Relaxed structures from a DFT study of Mg on Ga's site at the threading edge (a-type) dislocation in GaN (P63mc)

They can include metastable forms and reference structures, such as a clean host or a free molecule. Learned potentials proposed many of the starting structures, and made any amorphous part.

The defect in the dipole's cell (Ga339MgN340, net moment 1 μB), relaxed in r2SCAN:
680
Lattice="27.1054 0 -0.0001 1.511 27.6512 -0.0001 0 0 10.3674" pbc="T T T"
Ga 4.124 4.736 -0.001
Ga 7.868 4.753 0
Ga 17.972 9.803 0.002
Ga 21.074 9.769 0.002
Ga 24.166 9.848 0.002
Ga 14.909 9.943 0.001
Ga 27.195 10.047 0.001
Ga 11.895 10.131 0
Ga 19.517 12.538 0.004
Ga 22.58 12.56 0.004
Ga 16.494 12.691 0.001
Ga 25.588 12.765 0.001
Ga 13.499 12.896 0
Ga 1.444 13.06 -0.001
Ga 10.526 13.125 -0.001
Ga 21.037 15.248 0
Ga 18.05 15.419 0.001
Ga 24.018 15.464 0
Ga 15.076 15.665 0.001
Ga 26.979 15.77 0.001
Ga 12.079 15.865 0.002
Ga 2.894 15.976 0.002
Ga 9.046 16.016 0.001
Ga 5.968 16.058 0.001
Ga 16.727 18.42 0.007
Ga 25.327 18.483 0.004
Ga 13.699 18.607 0.002
Ga 1.269 18.687 0.003
Ga 10.623 18.748 0.002
Ga 4.376 18.798 0.001
Ga 7.506 18.817 0.001
Ga 18.838 21.113 0.015
Ga 21.073 23.72 0.021
Ga 17.498 23.907 0.023
Ga 24.559 23.921 0.002
Ga 14.137 24.077 0.001
Ga 19.346 26.488 0.003
Ga 22.726 26.505 0.001
Ga 15.94 26.664 0.004
Ga 26.145 26.671 0
Ga 12.554 26.839 -0.001
N 17.976 9.813 1.947
N 21.078 9.776 1.946
N 24.171 9.857 1.945
N 14.906 9.954 1.948
N 11.877 10.146 1.945
N 27.21 10.058 1.943
N 3.034 10.38 1.924
N 8.942 10.421 1.924
N 5.987 10.653 1.9
N 19.525 12.552 1.939
N 22.574 12.574 1.938
N 16.503 12.703 1.943
N 25.579 12.78 1.941
N 13.508 12.915 1.945
N 1.433 13.072 1.938
N 10.532 13.137 1.938
N 4.436 13.297 1.93
N 7.525 13.317 1.93
N 21.039 15.268 1.922
N 18.05 15.422 1.934
N 24.014 15.476 1.934
N 15.082 15.68 1.945
N 26.968 15.788 1.942
N 12.087 15.88 1.943
N 2.882 15.994 1.94
N 9.056 16.033 1.94
N 5.967 16.071 1.94
N 19.599 18.07 1.915
N 22.462 18.117 1.913
N 16.693 18.424 1.945
N 25.35 18.502 1.942
N 13.684 18.62 1.945
N 1.278 18.698 1.943
N 4.379 18.803 1.945
N 7.507 18.822 1.946
N 10.621 18.757 1.945
N 18.608 21.072 1.922
N 23.407 21.168 1.941
N 15.49 21.299 1.949
N 26.568 21.345 1.946
N 17.419 23.907 1.947
N 19.524 1.531 1.964
N 16.194 1.586 1.964
N 22.868 1.586 1.963
N 26.257 1.732 1.962
N 12.813 1.753 1.963
N 2.563 1.913 1.965
N 9.42 1.928 1.966
N 5.995 2.09 1.972
N 17.882 4.278 1.959
N 21.166 4.265 1.959
N 24.478 4.34 1.959
N 14.587 4.371 1.961
N 0.734 4.499 1.962
N 11.24 4.539 1.963
N 4.169 4.711 1.971
N 7.817 4.729 1.972
N 19.524 7.008 1.954
N 22.735 7.03 1.954
N 16.322 7.073 1.954
N 25.958 7.147 1.954
N 13.12 7.213 1.955
N 2.094 7.365 1.952
N 9.891 7.415 1.953
N 5.211 7.799 1.95
N 6.78 7.81 1.951
N 12.312 21.446 1.951
N 2.673 21.484 1.951
N 9.111 21.537 1.952
N 5.895 21.552 1.952
N 21.183 23.682 1.963
N 24.592 23.902 1.966
N 14.109 24.064 1.96
N 27.966 24.084 1.959
N 4.2 24.225 1.959
N 10.799 24.212 1.959
N 7.504 24.27 1.959
N 19.357 26.445 1.973
N 22.743 26.487 1.97
N 26.153 26.644 1.963
N 15.925 26.655 1.966
N 2.448 26.818 1.962
N 12.547 26.819 1.962
N 5.832 26.97 1.964
N 9.177 26.97 1.965
Ga 17.852 0.659 2.589
Ga 21.202 0.684 2.592
Ga 14.468 0.832 2.593
Ga 24.591 0.83 2.591
Ga 0.892 1.004 2.592
Ga 11.084 1.006 2.592
Ga 4.31 1.173 2.589
Ga 7.681 1.174 2.589
Ga 16.219 3.433 2.591
Ga 19.52 3.377 2.591
Ga 22.835 3.428 2.591
Ga 12.879 3.59 2.591
Ga 26.19 3.569 2.591
Ga 2.486 3.753 2.595
Ga 9.498 3.77 2.595
Ga 5.996 3.968 2.596
Ga 17.908 6.12 2.592
Ga 21.135 6.105 2.592
Ga 14.685 6.214 2.591
Ga 24.377 6.178 2.591
Ga 0.532 6.334 2.59
Ga 11.448 6.378 2.59
Ga 3.82 6.533 2.591
Ga 8.174 6.555 2.592
Ga 19.518 8.844 2.595
Ga 16.399 8.912 2.595
Ga 22.651 8.865 2.595
Ga 25.76 8.98 2.596
Ga 13.322 9.056 2.595
Ga 1.701 9.189 2.596
Ga 10.29 9.247 2.596
Ga 4.61 9.555 2.589
Ga 7.378 9.572 2.588
Ga 17.975 11.641 2.596
Ga 21.057 11.6 2.596
Ga 24.134 11.684 2.596
Ga 14.942 11.796 2.594
Ga 27.152 11.898 2.593
Ga 11.944 11.997 2.592
Ga 3.007 12.2 2.591
Ga 8.972 12.242 2.591
Ga 5.987 12.409 2.591
Ga 19.506 14.361 2.595
Ga 22.579 14.381 2.596
Ga 16.494 14.534 2.593
Ga 25.582 14.608 2.592
Ga 13.52 14.763 2.592
Ga 1.436 14.902 2.592
Ga 10.528 14.97 2.592
Ga 4.445 15.101 2.593
Ga 7.505 15.121 2.593
Ga 21.039 17.04 2.593
Ga 18.044 17.232 2.591
Ga 24.018 17.284 2.592
Ga 15.124 17.527 2.593
Ga 26.934 17.623 2.593
Ga 12.113 17.719 2.591
Ga 2.858 17.816 2.593
Ga 5.95 17.892 2.592
Ga 9.051 17.857 2.592
Ga 19.801 19.838 2.578
Ga 22.211 19.88 2.571
Ga 16.976 20.261 2.58
Ga 25.079 20.322 2.586
Ga 13.858 20.455 2.585
Ga 28.218 20.522 2.587
Ga 4.305 20.631 2.588
Ga 10.69 20.589 2.588
Ga 7.502 20.652 2.589
Mg 19.2 22.951 2.565
Ga 22.921 22.982 2.588
Ga 15.754 23.138 2.578
Ga 26.33 23.168 2.587
Ga 2.567 23.315 2.587
Ga 12.424 23.282 2.586
Ga 5.865 23.386 2.588
Ga 9.141 23.373 2.588
Ga 21.069 25.543 2.586
Ga 17.578 25.701 2.585
Ga 24.485 25.74 2.587
Ga 14.201 25.898 2.587
Ga 27.892 25.917 2.589
Ga 4.17 26.065 2.589
Ga 7.506 26.113 2.588
Ga 10.835 26.054 2.588
N 17.912 6.126 4.545
N 21.129 6.114 4.545
N 14.709 6.216 4.544
N 24.351 6.184 4.544
N 0.45 6.326 4.54
N 11.533 6.366 4.541
N 3.562 6.492 4.52
N 8.437 6.512 4.521
N 19.516 8.842 4.539
N 16.402 8.905 4.539
N 22.644 8.863 4.539
N 13.34 9.041 4.537
N 25.743 8.971 4.536
N 1.662 9.17 4.531
N 10.332 9.224 4.533
N 4.539 9.541 4.501
N 7.453 9.557 4.501
N 17.967 11.63 4.535
N 21.056 11.593 4.535
N 24.141 11.673 4.534
N 14.937 11.781 4.536
N 27.157 11.884 4.533
N 11.941 11.977 4.536
N 3.002 12.195 4.523
N 8.978 12.236 4.524
N 5.988 12.373 4.511
N 19.499 14.347 4.526
N 22.588 14.369 4.526
N 16.492 14.525 4.532
N 25.589 14.599 4.53
N 13.516 14.745 4.537
N 1.442 14.892 4.531
N 10.521 14.958 4.533
N 4.451 15.084 4.528
N 7.498 15.104 4.528
N 21.039 17.011 4.506
N 18.083 17.243 4.519
N 23.989 17.29 4.518
N 15.148 17.516 4.538
N 26.917 17.613 4.535
N 12.118 17.707 4.538
N 2.853 17.807 4.536
N 9.047 17.848 4.537
N 5.946 17.886 4.536
N 20.238 19.856 4.527
N 21.818 19.872 4.521
N 17.137 20.249 4.546
N 24.931 20.306 4.54
N 13.903 20.449 4.545
N 28.175 20.522 4.545
N 4.291 20.634 4.544
N 10.701 20.589 4.545
N 7.5 20.655 4.544
N 5.862 23.4 4.549
N 9.142 23.386 4.55
N 17.848 0.698 4.557
N 21.202 0.704 4.559
N 14.47 0.854 4.557
N 24.59 0.857 4.555
N 0.89 1.032 4.556
N 11.084 1.029 4.557
N 4.314 1.206 4.56
N 7.675 1.205 4.561
N 19.521 3.397 4.552
N 22.832 3.446 4.552
N 16.218 3.454 4.552
N 12.888 3.604 4.553
N 26.181 3.588 4.552
N 2.472 3.768 4.559
N 9.512 3.781 4.56
N 5.996 4.029 4.572
N 22.874 22.965 4.569
N 15.781 23.131 4.559
N 26.305 23.172 4.555
N 2.558 23.331 4.551
N 12.434 23.292 4.552
N 21.042 25.583 4.569
N 17.602 25.743 4.56
N 24.476 25.761 4.556
N 14.205 25.92 4.554
N 27.887 25.942 4.554
N 4.172 26.092 4.555
N 7.505 26.134 4.554
N 10.832 26.078 4.555
N 19.221 22.952 4.656
Ga 4.885 7.716 5.085
Ga 7.111 7.731 5.086
Ga 16.19 1.609 5.181
Ga 19.521 1.552 5.181
Ga 22.863 1.606 5.182
Ga 12.82 1.768 5.182
Ga 26.251 1.757 5.182
Ga 2.558 1.937 5.182
Ga 9.428 1.946 5.182
Ga 5.997 2.122 5.179
Ga 17.882 4.29 5.181
Ga 21.163 4.279 5.181
Ga 14.593 4.383 5.179
Ga 24.468 4.355 5.18
Ga 0.714 4.511 5.177
Ga 11.263 4.545 5.177
Ga 4.124 4.736 5.183
Ga 7.868 4.753 5.184
Ga 19.522 7.011 5.182
Ga 22.72 7.034 5.182
Ga 16.333 7.073 5.181
Ga 25.913 7.147 5.179
Ga 13.166 7.209 5.178
Ga 1.947 7.354 5.179
Ga 10.042 7.402 5.179
Ga 17.972 9.804 5.186
Ga 21.074 9.769 5.186
Ga 24.166 9.849 5.186
Ga 14.909 9.943 5.185
Ga 27.195 10.047 5.185
Ga 11.895 10.131 5.184
Ga 3.013 10.378 5.179
Ga 8.968 10.417 5.179
Ga 5.99 10.576 5.167
Ga 19.517 12.538 5.189
Ga 22.58 12.56 5.189
Ga 16.494 12.691 5.186
Ga 25.588 12.765 5.185
Ga 13.5 12.897 5.184
Ga 1.444 13.06 5.183
Ga 10.526 13.125 5.183
Ga 4.451 13.268 5.182
Ga 7.514 13.288 5.182
Ga 21.037 15.247 5.193
Ga 18.049 15.418 5.188
Ga 24.019 15.464 5.188
Ga 15.076 15.665 5.185
Ga 26.98 15.77 5.185
Ga 12.079 15.865 5.185
Ga 2.894 15.976 5.185
Ga 9.046 16.016 5.185
Ga 5.968 16.058 5.184
Ga 19.64 18.081 5.199
Ga 22.418 18.101 5.197
Ga 16.729 18.423 5.189
Ga 25.328 18.483 5.192
Ga 13.7 18.608 5.186
Ga 1.269 18.687 5.187
Ga 10.623 18.749 5.185
Ga 4.376 18.798 5.185
Ga 7.506 18.817 5.185
Ga 18.834 21.157 5.204
Ga 23.229 21.163 5.19
Ga 15.574 21.295 5.177
Ga 26.503 21.341 5.182
Ga 12.339 21.45 5.181
Ga 2.654 21.492 5.182
Ga 9.117 21.543 5.182
Ga 5.891 21.559 5.182
Ga 21.004 23.7 5.206
Ga 17.548 23.894 5.193
Ga 24.549 23.924 5.188
Ga 14.147 24.077 5.18
Ga 27.953 24.106 5.183
Ga 4.199 24.245 5.182
Ga 10.808 24.228 5.181
Ga 7.507 24.286 5.182
Ga 19.347 26.49 5.176
Ga 22.721 26.497 5.182
Ga 15.943 26.659 5.182
Ga 26.144 26.67 5.183
Ga 2.446 26.845 5.182
Ga 12.555 26.838 5.182
Ga 5.837 26.995 5.181
Ga 9.177 26.992 5.181
N 19.523 1.531 7.147
N 16.194 1.587 7.148
N 22.863 1.579 7.147
N 12.816 1.748 7.147
N 26.255 1.73 7.146
N 2.562 1.913 7.149
N 9.421 1.927 7.15
N 17.882 4.278 7.143
N 21.166 4.265 7.143
N 24.476 4.338 7.143
N 14.587 4.371 7.144
N 0.733 4.498 7.146
N 11.242 4.537 7.147
N 19.524 7.009 7.137
N 22.734 7.031 7.137
N 16.323 7.074 7.138
N 25.957 7.147 7.138
N 13.12 7.213 7.139
N 2.094 7.364 7.135
N 9.892 7.415 7.136
N 5.211 7.799 7.134
N 6.78 7.809 7.135
N 17.977 9.815 7.131
N 21.077 9.778 7.13
N 24.171 9.859 7.129
N 14.906 9.955 7.132
N 11.877 10.146 7.129
N 27.211 10.057 7.127
N 3.035 10.38 7.107
N 8.942 10.421 7.108
N 5.988 10.653 7.084
N 19.525 12.558 7.123
N 22.573 12.58 7.123
N 16.503 12.704 7.127
N 25.58 12.778 7.124
N 13.508 12.916 7.129
N 1.434 13.071 7.121
N 10.532 13.137 7.122
N 4.437 13.296 7.113
N 7.525 13.317 7.113
N 21.036 15.289 7.111
N 18.047 15.428 7.12
N 24.02 15.475 7.119
N 15.082 15.684 7.129
N 26.971 15.786 7.126
N 12.086 15.881 7.127
N 2.884 15.993 7.124
N 9.056 16.033 7.124
N 5.968 16.071 7.123
N 19.573 18.106 7.103
N 22.484 18.13 7.101
N 16.692 18.437 7.126
N 25.361 18.501 7.126
N 13.683 18.621 7.128
N 1.282 18.698 7.127
N 4.381 18.803 7.129
N 7.508 18.822 7.129
N 10.621 18.758 7.129
N 18.588 21.144 7.138
N 23.46 21.173 7.114
N 15.488 21.298 7.129
N 26.577 21.343 7.132
N 12.313 21.448 7.134
N 2.677 21.485 7.134
N 9.112 21.538 7.136
N 5.897 21.552 7.136
N 14.13 24.064 7.142
N 27.96 24.084 7.143
N 4.2 24.225 7.142
N 10.805 24.212 7.142
N 7.506 24.27 7.142
N 15.937 26.639 7.147
N 26.147 26.641 7.147
N 2.446 26.817 7.146
N 12.552 26.816 7.146
N 5.832 26.97 7.148
N 9.179 26.97 7.148
N 5.995 2.089 7.156
N 4.169 4.71 7.154
N 7.818 4.728 7.155
N 21.051 23.645 7.188
N 17.504 23.885 7.168
N 24.567 23.904 7.151
N 19.353 26.459 7.151
N 22.724 26.467 7.153
Ga 19.904 19.93 7.701
Ga 22.139 19.956 7.686
Ga 17.851 0.668 7.775
Ga 21.196 0.676 7.773
Ga 14.471 0.825 7.775
Ga 24.589 0.828 7.775
Ga 0.891 1.003 7.775
Ga 11.085 1.004 7.776
Ga 4.31 1.173 7.773
Ga 7.681 1.173 7.773
Ga 16.218 3.434 7.775
Ga 19.521 3.378 7.775
Ga 22.833 3.425 7.774
Ga 12.881 3.587 7.775
Ga 26.189 3.568 7.775
Ga 2.485 3.753 7.779
Ga 9.499 3.769 7.779
Ga 5.997 3.968 7.779
Ga 17.908 6.12 7.776
Ga 21.135 6.105 7.776
Ga 14.685 6.214 7.775
Ga 24.376 6.177 7.775
Ga 0.531 6.334 7.774
Ga 11.448 6.377 7.774
Ga 3.82 6.533 7.775
Ga 8.175 6.554 7.776
Ga 19.519 8.845 7.779
Ga 16.4 8.913 7.779
Ga 22.65 8.866 7.779
Ga 25.759 8.981 7.779
Ga 13.322 9.056 7.779
Ga 1.701 9.188 7.78
Ga 10.29 9.247 7.779
Ga 4.611 9.555 7.772
Ga 7.378 9.572 7.772
Ga 17.976 11.645 7.779
Ga 21.056 11.604 7.779
Ga 24.132 11.688 7.779
Ga 14.943 11.797 7.778
Ga 27.152 11.897 7.776
Ga 11.944 11.997 7.776
Ga 3.007 12.2 7.775
Ga 8.972 12.242 7.775
Ga 5.987 12.408 7.775
Ga 19.508 14.372 7.778
Ga 22.575 14.393 7.778
Ga 16.495 14.536 7.777
Ga 25.583 14.607 7.776
Ga 13.521 14.765 7.775
Ga 1.438 14.901 7.776
Ga 10.528 14.97 7.775
Ga 4.446 15.1 7.777
Ga 7.506 15.121 7.777
Ga 21.035 17.083 7.765
Ga 18.049 17.246 7.775
Ga 24.015 17.29 7.774
Ga 15.126 17.532 7.776
Ga 26.937 17.622 7.777
Ga 12.113 17.719 7.775
Ga 2.861 17.816 7.777
Ga 5.951 17.892 7.776
Ga 9.051 17.857 7.776
Ga 16.973 20.264 7.776
Ga 25.08 20.319 7.774
Ga 13.856 20.456 7.769
Ga 28.222 20.522 7.77
Ga 4.307 20.631 7.772
Ga 10.691 20.59 7.771
Ga 7.503 20.652 7.772
Ga 19.154 22.921 7.794
Ga 22.909 22.946 7.773
Ga 15.757 23.122 7.767
Ga 26.322 23.164 7.767
Ga 2.565 23.315 7.77
Ga 12.432 23.281 7.769
Ga 5.865 23.386 7.771
Ga 9.144 23.373 7.771
Ga 21.038 25.55 7.775
Ga 17.597 25.719 7.777
Ga 24.477 25.737 7.774
Ga 14.205 25.896 7.773
Ga 27.889 25.916 7.773
Ga 4.17 26.065 7.772
Ga 7.507 26.113 7.772
Ga 10.837 26.053 7.772
N 17.849 0.697 9.743
N 21.203 0.706 9.74
N 14.469 0.855 9.738
N 24.59 0.857 9.738
N 0.89 1.032 9.739
N 11.084 1.03 9.74
N 4.314 1.206 9.744
N 7.675 1.206 9.744
N 19.521 3.397 9.736
N 22.833 3.447 9.735
N 16.218 3.454 9.736
N 12.888 3.605 9.736
N 26.181 3.588 9.735
N 2.472 3.768 9.743
N 9.512 3.782 9.743
N 17.912 6.126 9.729
N 21.129 6.114 9.729
N 14.709 6.216 9.728
N 24.351 6.184 9.727
N 0.45 6.326 9.724
N 11.533 6.366 9.725
N 3.562 6.492 9.704
N 8.437 6.512 9.705
N 19.516 8.841 9.723
N 16.402 8.905 9.722
N 22.644 8.863 9.722
N 13.34 9.041 9.721
N 25.743 8.971 9.719
N 1.662 9.17 9.715
N 10.332 9.224 9.716
N 4.539 9.541 9.684
N 7.453 9.557 9.685
N 17.967 11.629 9.718
N 21.056 11.592 9.718
N 24.141 11.673 9.717
N 14.937 11.781 9.72
N 27.157 11.884 9.717
N 11.941 11.977 9.72
N 3.002 12.195 9.707
N 8.977 12.235 9.707
N 5.988 12.373 9.695
N 19.498 14.345 9.709
N 22.589 14.367 9.709
N 16.492 14.525 9.716
N 25.589 14.599 9.715
N 13.515 14.745 9.72
N 1.442 14.892 9.715
N 10.521 14.958 9.717
N 4.451 15.084 9.711
N 7.498 15.104 9.712
N 21.039 17.009 9.682
N 18.083 17.244 9.707
N 23.989 17.29 9.705
N 15.146 17.515 9.721
N 26.918 17.613 9.72
N 12.117 17.707 9.722
N 2.853 17.807 9.72
N 9.047 17.848 9.721
N 5.946 17.886 9.72
N 20.247 19.855 9.742
N 21.816 19.87 9.74
N 17.121 20.247 9.728
N 24.931 20.307 9.734
N 13.898 20.448 9.729
N 28.176 20.522 9.729
N 4.291 20.634 9.728
N 10.699 20.588 9.728
N 7.5 20.655 9.728
N 22.889 22.957 9.738
N 15.764 23.125 9.729
N 26.308 23.173 9.735
N 2.558 23.331 9.734
N 12.431 23.292 9.733
N 5.862 23.4 9.733
N 9.141 23.386 9.733
N 21.043 25.592 9.747
N 17.602 25.749 9.74
N 24.476 25.761 9.741
N 14.204 25.92 9.738
N 27.888 25.942 9.737
N 4.172 26.092 9.738
N 7.505 26.134 9.737
N 10.831 26.078 9.738
N 5.996 4.029 9.755
N 19.212 22.943 9.775
Ga 4.885 7.716 10.268
Ga 7.111 7.731 10.27
Ga 16.19 1.609 10.366
Ga 19.521 1.552 10.366
Ga 22.864 1.608 10.366
Ga 12.82 1.77 10.366
Ga 26.251 1.757 10.366
Ga 2.558 1.937 10.365
Ga 9.427 1.947 10.365
Ga 5.997 2.122 10.363
Ga 17.882 4.29 10.364
Ga 21.163 4.279 10.365
Ga 14.593 4.383 10.363
Ga 24.468 4.356 10.363
Ga 0.714 4.511 10.36
Ga 11.263 4.545 10.36
Ga 19.522 7.011 10.366
Ga 22.72 7.034 10.365
Ga 16.333 7.073 10.365
Ga 25.913 7.147 10.363
Ga 13.166 7.209 10.362
Ga 1.947 7.354 10.363
Ga 10.042 7.402 10.363
Ga 3.013 10.378 10.362
Ga 8.968 10.417 10.362
Ga 5.99 10.576 10.35
Ga 4.451 13.268 10.366
Ga 7.514 13.288 10.366
Ga 19.646 18.093 10.358
Ga 22.414 18.113 10.355
Ga 23.207 21.145 10.364
Ga 15.568 21.292 10.365
Ga 26.501 21.341 10.361
Ga 12.336 21.449 10.365
Ga 2.654 21.492 10.365
Ga 9.116 21.543 10.366
Ga 5.891 21.559 10.366
Ga 27.955 24.106 10.365
Ga 4.199 24.245 10.365
Ga 10.806 24.228 10.365
Ga 7.506 24.286 10.365
Ga 2.446 26.846 10.366
Ga 5.837 26.995 10.365
Ga 9.177 26.993 10.365
